Relaxed structures: ZrVSb

Films of ZrVSb were cut with (001) or (100) faces. Each has the bulk's composition, and bare surfaces. Indices refer to the conventional cell of the ordered crystal (I4/mmm). The in-plane lattice was held at the bulk's, and all atoms relaxed.

ZrVSb (I4/mmm), relaxed in r2SCAN+D3(BJ)-ATM:
{"group": "I4/mmm", "cell": {"a": 4.009, "c": 14.399}, "sites": [["Sb", "4e", 0, 0, 0.3697], ["V", "4c", 0, 0.5, 0], ["Zr", "4e", 0, 0, 0.1648]]}

The (001) surface of ZrVSb (I4/mmm), 14.3 Å film, relaxed in r2SCAN:
12
Lattice="4.0278 0 0 0 4.0278 0 0 0 24.9068" pbc="T T F"
Zr 2.014 2.014 6.775
Sb 0 0 6.873
V 2.014 0 8.866
V 0 2.014 8.866
Sb 0 0 10.741
Zr 2.014 2.014 11.173
Zr 0 0 13.734
Sb 2.014 2.014 14.165
V 2.014 0 16.041
V 0 2.014 16.041
Sb 2.014 2.014 18.034
Zr 0 0 18.132

The (001) surface of ZrVSb (I4/mmm), 14.3 Å film, relaxed in PBEsol:
12
Lattice="3.9862 0 0 0 3.9862 0 0 0 24.9068" pbc="T T F"
Zr 1.993 1.993 6.804
Sb 0 0 6.915
V 1.993 0 8.882
V 0 1.993 8.882
Sb 0 0 10.738
Zr 1.993 1.993 11.209
Zr 0 0 13.698
Sb 1.993 1.993 14.169
V 1.993 0 16.025
V 0 1.993 16.025
Sb 1.993 1.993 17.992
Zr 0 0 18.103

The (001) surface of ZrVSb (I4/mmm), 14.3 Å film, relaxed in r2SCAN+D3(BJ)-ATM:
12
Lattice="4.0084 0 0 0 4.0084 0 0 0 24.9068" pbc="T T F"
Zr 2.004 2.004 6.771
Sb 0 0 6.878
V 2.004 0 8.87
V 0 2.004 8.87
Sb 0 0 10.742
Zr 2.004 2.004 11.189
Zr 0 0 13.718
Sb 2.004 2.004 14.165
V 2.004 0 16.036
V 0 2.004 16.036
Sb 2.004 2.004 18.029
Zr 0 0 18.136

The (100) surface of ZrVSb (I4/mmm), 8.0 Å film, relaxed in r2SCAN:
24
Lattice="14.429 0 0 0 4.0278 0 0 0 18.9767" pbc="T T F"
Sb 1.948 2.014 6.162
Sb 12.481 2.014 6.162
V 0 0 6.727
Zr 5.057 2.014 6.742
Zr 9.372 2.014 6.742
V 7.215 0 7.014
Zr 2.448 0 8.229
Zr 11.982 0 8.229
V 0 2.014 8.294
Sb 5.259 0 8.758
Sb 9.17 0 8.758
V 7.215 2.014 8.878
V 0 0 10.099
Sb 1.955 2.014 10.219
Sb 12.474 2.014 10.219
V 7.215 0 10.683
Zr 4.767 2.014 10.747
Zr 9.662 2.014 10.747
V 0 2.014 11.962
Zr 2.157 0 12.235
Zr 12.272 0 12.235
V 7.215 2.014 12.25
Sb 5.267 0 12.815
Sb 9.162 0 12.815

The (100) surface of ZrVSb (I4/mmm), 8.0 Å film, relaxed in PBEsol:
24
Lattice="14.3262 0 0 0 3.9862 0 0 0 18.9767" pbc="T T F"
Sb 1.922 1.993 6.161
Sb 12.405 1.993 6.161
V 0 0 6.722
Zr 5.024 1.993 6.803
Zr 9.302 1.993 6.803
V 7.163 0 7.061
Zr 2.44 0 8.211
Zr 11.887 0 8.211
V 0 1.993 8.282
Sb 5.219 0 8.799
Sb 9.107 0 8.799
V 7.163 1.993 8.928
V 0 0 10.048
Sb 1.944 1.993 10.178
Sb 12.382 1.993 10.178
V 7.163 0 10.695
Zr 4.723 1.993 10.765
Zr 9.603 1.993 10.765
V 0 1.993 11.916
Zr 2.139 0 12.174
Zr 12.188 0 12.174
V 7.163 1.993 12.255
Sb 5.242 0 12.816
Sb 9.085 0 12.816

The (100) surface of ZrVSb (I4/mmm), 8.0 Å film, relaxed in r2SCAN+D3(BJ)-ATM:
24
Lattice="14.4002 0 0 0 4.0084 0 0 0 18.9767" pbc="T T F"
Sb 1.944 2.004 6.166
Sb 12.456 2.004 6.166
V 0 0 6.73
Zr 5.041 2.004 6.743
Zr 9.36 2.004 6.743
V 7.2 0 7.017
Zr 2.447 0 8.233
Zr 11.954 0 8.233
V 0 2.004 8.296
Sb 5.249 0 8.76
Sb 9.151 0 8.76
V 7.2 2.004 8.877
V 0 0 10.1
Sb 1.951 2.004 10.217
Sb 12.449 2.004 10.217
V 7.2 0 10.681
Zr 4.754 2.004 10.743
Zr 9.647 2.004 10.743
V 0 2.004 11.96
Zr 2.159 0 12.234
Zr 12.241 0 12.234
V 7.2 2.004 12.247
Sb 5.256 0 12.811
Sb 9.144 0 12.811
